Relaxed structures: Ni(001) on SnO2(101) (rutile structure)

The metal film is strained to fit the substrate, and the learned potential PET-MAD placed it. DFT then relaxed the substrate's upper half and the film's two nearest planes, with the rest of the film rigid.

The substrate's slab alone (48 O and 24 Sn atoms), relaxed in r2SCAN+rVV10:
72
Lattice="0 4.746 0 -17.1677 0 0 0 0 27.5" pbc="T T F"
O -16.184 3.252 5.5
O -10.462 3.252 5.5
O -4.739 3.252 5.5
O -13.323 3.865 5.5
O -7.601 3.865 5.5
O -1.878 3.865 5.5
Sn -12.085 2.555 6.372
Sn -6.362 2.555 6.372
Sn -0.639 2.555 6.372
Sn -14.946 4.562 6.372
Sn -9.223 4.562 6.372
Sn -3.501 4.562 6.372
O -16.656 0.908 7.063
O -10.933 0.908 7.063
O -5.211 0.908 7.063
O -13.795 1.464 7.063
O -8.072 1.464 7.063
O -2.349 1.464 7.063
O -12.277 3.292 8.25
O -6.555 3.292 8.25
O -0.832 3.292 8.25
O -15.139 3.826 8.251
O -9.416 3.826 8.251
O -3.694 3.826 8.251
Sn -16.811 0.045 8.975
Sn -11.088 0.045 8.975
Sn -5.366 0.045 8.975
Sn -13.949 2.327 8.975
Sn -8.227 2.327 8.975
Sn -2.504 2.327 8.975
O -12.74 0.922 9.797
O -7.017 0.922 9.797
O -1.295 0.922 9.797
O -15.601 1.451 9.797
O -9.879 1.451 9.797
O -4.156 1.451 9.797
O -14.044 3.269 10.83
O -8.321 3.269 10.83
O -2.599 3.269 10.83
O -16.905 3.85 10.83
O -11.183 3.85 10.83
O -5.46 3.85 10.83
Sn -15.716 2.419 11.648
Sn -9.994 2.419 11.648
Sn -4.271 2.419 11.648
Sn -12.855 4.7 11.648
Sn -7.133 4.7 11.648
Sn -1.41 4.7 11.648
O -14.534 0.91 12.368
O -8.811 0.91 12.368
O -3.089 0.91 12.368
O -11.672 1.463 12.368
O -5.95 1.463 12.368
O -0.227 1.463 12.368
O -15.869 3.278 13.56
O -10.147 3.278 13.56
O -4.424 3.278 13.56
O -13.008 3.841 13.56
O -7.285 3.841 13.56
O -1.563 3.841 13.56
Sn -14.722 0.183 14.249
Sn -9 0.183 14.249
Sn -3.277 0.183 14.249
Sn -11.861 2.19 14.249
Sn -6.139 2.19 14.249
Sn -0.416 2.19 14.249
O -16.347 0.878 15.12
O -10.625 0.878 15.12
O -4.902 0.878 15.12
O -13.486 1.495 15.12
O -7.763 1.495 15.12
O -2.041 1.495 15.12

The strained film alone (56 Ni atoms), relaxed in r2SCAN+rVV10:
56
Lattice="0 4.746 0 -17.1677 0 0 0 0 27.5" pbc="T T F"
Ni -16.504 2.277 17.233
Ni -14.051 2.277 17.233
Ni -11.599 2.277 17.233
Ni -9.146 2.277 17.233
Ni -6.694 2.277 17.233
Ni -4.241 2.277 17.233
Ni -1.789 2.277 17.233
Ni -16.504 4.65 17.233
Ni -14.051 4.65 17.233
Ni -11.599 4.65 17.233
Ni -9.146 4.65 17.233
Ni -6.694 4.65 17.233
Ni -4.241 4.65 17.233
Ni -1.789 4.65 17.233
Ni -15.278 1.091 18.941
Ni -12.825 1.091 18.941
Ni -10.373 1.091 18.941
Ni -7.92 1.091 18.941
Ni -5.467 1.091 18.941
Ni -3.015 1.091 18.941
Ni -0.562 1.091 18.941
Ni -15.278 3.464 18.941
Ni -12.825 3.464 18.941
Ni -10.373 3.464 18.941
Ni -7.92 3.464 18.941
Ni -5.467 3.464 18.941
Ni -3.015 3.464 18.941
Ni -0.562 3.464 18.941
Ni -16.505 2.276 20.735
Ni -14.052 2.276 20.735
Ni -11.599 2.276 20.735
Ni -9.147 2.276 20.735
Ni -6.694 2.276 20.735
Ni -4.242 2.276 20.735
Ni -1.789 2.276 20.735
Ni -16.505 4.649 20.735
Ni -14.052 4.649 20.735
Ni -11.599 4.649 20.735
Ni -9.147 4.649 20.735
Ni -6.694 4.649 20.735
Ni -4.242 4.649 20.735
Ni -1.789 4.649 20.735
Ni -15.278 1.09 22.468
Ni -12.826 1.09 22.468
Ni -10.373 1.09 22.468
Ni -7.921 1.09 22.468
Ni -5.468 1.09 22.468
Ni -3.016 1.09 22.468
Ni -0.563 1.09 22.468
Ni -15.278 3.463 22.468
Ni -12.826 3.463 22.468
Ni -10.373 3.463 22.468
Ni -7.921 3.463 22.468
Ni -5.468 3.463 22.468
Ni -3.016 3.463 22.468
Ni -0.563 3.463 22.468
